Relaxed surfaces of Tc3Hf2Sc4Al3 (P-3m1)

Miller indices refer to the conventional cell with roughly a = 4.7 Å, c = 11.4 Å. A slab's termination, or an adsorbate's site, needn't be the most stable one. Unless it was free, the lattice is the bulk crystal's, which may come from another functional.

A (0001) slab (6 Al, 4 Hf, 8 Sc and 6 Tc atoms), relaxed in r2SCAN:
24
Lattice="4.6855 0 0 0 8.1155 0 0 0 26.4182" pbc="T T F"
Al 0 0.022 7.78
Sc 2.343 6.625 8.427
Sc 0 2.809 8.579
Al 2.343 1.242 9.433
Al 0 5.518 9.55
Sc 2.343 4.034 10.488
Sc 0 0.039 10.607
Tc 2.343 6.753 11.217
Tc 0 2.721 11.261
Hf 2.343 1.358 12.362
Hf 0 5.407 12.394
Tc 0 0.005 13.248
Tc 2.343 4.053 13.17
Hf 2.343 6.766 14.024
Hf 0 2.7 14.057
Tc 2.343 1.337 15.157
Tc 0 5.421 15.201
Sc 2.343 4.018 15.811
Sc 0 0.024 15.93
Al 2.343 6.655 16.869
Al 0 2.816 16.985
Sc 2.343 1.249 17.84
Sc 0 5.548 17.991
Al 2.343 4.035 18.638

A (0001) slab (3 Al, 2 Hf, 4 Sc and 3 Tc atoms), relaxed in r2SCAN with the first 5 atoms held:
12
Lattice="4.6855 0 0 -2.3428 4.0578 0 0 0 25.3999" pbc="T T F"
Sc 0 0 10.531
Tc 0 2.705 11.257
Hf 2.343 1.353 12.373
Tc 0 0 13.209
Hf 0 2.705 14.045
Al 0 0 7.705
Sc 0 2.705 8.543
Al 2.343 1.353 9.45
Tc 2.343 1.353 15.2
Sc 0 0 15.891
Al 0 2.705 16.885
Sc 2.343 1.353 17.852

A (10-12) slab (12 Al, 8 Hf, 16 Sc and 12 Tc atoms), relaxed in r2SCAN:
48
Lattice="4.6855 0 0 0 14.0085 0 0 0 28.3073" pbc="T T F"
Sc 0 7.075 7.726
Hf 2.343 9.344 7.845
Al 0 11.322 7.893
Sc 0 0.05 8.607
Tc 2.343 11.624 9.14
Al 2.343 2.374 9.202
Tc 2.343 7.025 9.183
Tc 0 9.22 9.242
Al 0 4.602 9.271
Sc 0 11.529 10.735
Sc 2.343 13.905 10.654
Sc 0 2.312 10.87
Sc 2.343 4.765 10.939
Hf 0 6.984 10.924
Hf 2.343 9.188 10.892
Al 2.343 11.567 12.444
Al 0 13.935 12.443
Al 2.343 2.371 12.532
Tc 0 4.565 12.464
Tc 2.343 6.934 12.532
Tc 0 9.318 12.541
Hf 0 6.861 14.101
Sc 2.343 9.157 14.082
Sc 0 11.566 14.149
Sc 0 2.404 14.225
Hf 2.343 4.7 14.207
Sc 2.343 14.004 14.158
Tc 2.343 2.244 15.767
Tc 0 4.627 15.775
Tc 2.343 6.997 15.843
Al 0 9.191 15.776
Al 2.343 11.635 15.865
Al 0 14.003 15.863
Hf 0 2.373 17.415
Hf 2.343 4.577 17.383
Sc 0 6.797 17.368
Sc 2.343 9.25 17.437
Sc 2.343 0.033 17.573
Sc 0 11.665 17.653
Al 2.343 6.959 19.036
Tc 2.343 2.341 19.065
Tc 0 4.536 19.125
Al 0 9.188 19.106
Tc 0 13.946 19.168
Sc 2.343 11.512 19.7
Al 2.343 0.239 20.415
Hf 0 2.217 20.462
Sc 2.343 4.487 20.582

A (10-11) slab (18 Al, 12 Hf, 24 Sc and 18 Tc atoms), relaxed in r2SCAN:
72
Lattice="4.6855 0 0 0 24.2357 0 0 0 26.4705" pbc="T T F"
Al 0 5 7.534
Al 0 12.611 7.737
Hf 2.343 10.48 8.095
Hf 0 22.655 8.137
Al 2.343 3.194 8.177
Sc 0 8.211 8.491
Sc 2.343 20.437 8.533
Sc 2.343 5.997 8.884
Tc 2.343 12.873 8.931
Tc 0 0.806 9.018
Sc 0 18.109 8.969
Sc 2.343 15.398 9.338
Tc 0 10.706 9.474
Tc 2.343 22.853 9.501
Sc 0 3.388 9.775
Tc 2.343 8.499 10.006
Tc 0 20.614 9.975
Sc 2.343 1.16 10.321
Sc 0 13.319 10.404
Al 0 6.281 10.639
Al 2.343 18.394 10.594
Hf 2.343 11.086 11.095
Al 0 16.177 11.114
Hf 0 23.207 11.114
Al 2.343 4.086 11.221
Hf 0 8.997 11.697
Hf 2.343 21.126 11.699
Al 2.343 13.803 11.889
Al 0 1.592 11.992
Sc 2.343 6.828 12.296
Sc 0 18.956 12.25
Tc 0 11.697 12.644
Tc 2.343 23.831 12.685
Sc 2.343 16.592 12.91
Sc 0 4.471 12.952
Tc 2.343 9.4 13.235
Tc 0 21.518 13.235
Sc 0 14.329 13.518
Sc 2.343 2.208 13.56
Tc 0 7.104 13.827
Tc 2.343 19.205 13.786
Sc 2.343 11.973 14.175
Sc 0 24.08 14.22
Al 0 17.209 14.478
Al 2.343 4.998 14.582
Hf 0 9.804 14.774
Hf 2.343 21.91 14.771
Al 2.343 14.715 15.25
Al 0 2.624 15.356
Hf 2.343 7.715 15.376
Hf 0 19.829 15.356
Al 0 12.52 15.832
Al 2.343 0.407 15.877
Sc 0 5.481 16.066
Sc 2.343 17.641 16.149
Tc 2.343 10.301 16.464
Tc 0 22.423 16.496
Sc 0 15.412 16.696
Tc 0 8.094 16.996
Tc 2.343 20.183 16.969
Sc 2.343 3.403 17.132
Sc 0 0.691 17.502
Tc 2.343 5.928 17.539
Tc 0 17.995 17.452
Sc 2.343 12.803 17.586
Sc 2.343 22.599 17.938
Sc 0 10.589 17.98
Al 2.343 15.606 18.293
Hf 0 20.381 18.333
Hf 2.343 8.321 18.375
Al 0 6.189 18.733
Al 0 13.801 18.937

A (11-20) slab (15 Al, 10 Hf, 20 Sc and 15 Tc atoms), relaxed in r2SCAN:
60
Lattice="8.1155 0 0 0 11.4182 0 0 0 24.371" pbc="T T F"
Sc 5.411 4.68 7.348
Al 0 5.709 7.323
Sc 2.704 6.738 7.348
Sc 7.984 2.612 7.4
Sc 0.131 8.806 7.4
Al 2.751 3.66 7.555
Al 5.365 7.758 7.555
Tc 0 0 7.73
Hf 2.655 0.738 7.688
Tc 5.295 1.987 7.706
Tc 2.821 9.431 7.706
Hf 5.46 10.68 7.688
Al 4.058 5.709 9.738
Tc 1.334 1.965 9.821
Al 6.719 3.696 9.778
Sc 1.319 4.718 9.793
Sc 6.797 6.7 9.793
Al 1.397 7.723 9.778
Tc 6.782 9.453 9.821
Tc 4.058 0 9.888
Hf 6.785 0.891 9.923
Sc 4.048 2.711 9.899
Sc 4.068 8.708 9.899
Hf 1.33 10.527 9.923
Tc 0 0 12.186
Hf 2.687 0.851 12.186
Tc 5.397 1.96 12.186
Sc 8.093 2.734 12.186
Al 2.661 3.724 12.186
Sc 5.39 4.723 12.186
Al 0 5.709 12.186
Sc 2.725 6.695 12.186
Al 5.455 7.694 12.186
Sc 0.022 8.684 12.186
Tc 2.718 9.458 12.186
Hf 5.429 10.567 12.186
Hf 6.785 0.891 14.448
Hf 1.33 10.527 14.448
Tc 4.058 0 14.483
Tc 1.334 1.965 14.55
Sc 4.048 2.711 14.472
Sc 4.068 8.708 14.472
Tc 6.782 9.453 14.55
Al 6.719 3.696 14.593
Sc 1.319 4.718 14.578
Al 4.058 5.709 14.633
Sc 6.797 6.7 14.578
Al 1.397 7.723 14.593
Tc 0 0 16.641
Hf 2.655 0.738 16.683
Tc 5.295 1.987 16.665
Tc 2.821 9.431 16.665
Hf 5.46 10.68 16.683
Al 2.751 3.66 16.816
Al 5.365 7.758 16.816
Sc 7.984 2.612 16.971
Sc 5.411 4.68 17.023
Al 0 5.709 17.048
Sc 2.704 6.738 17.023
Sc 0.131 8.806 16.971
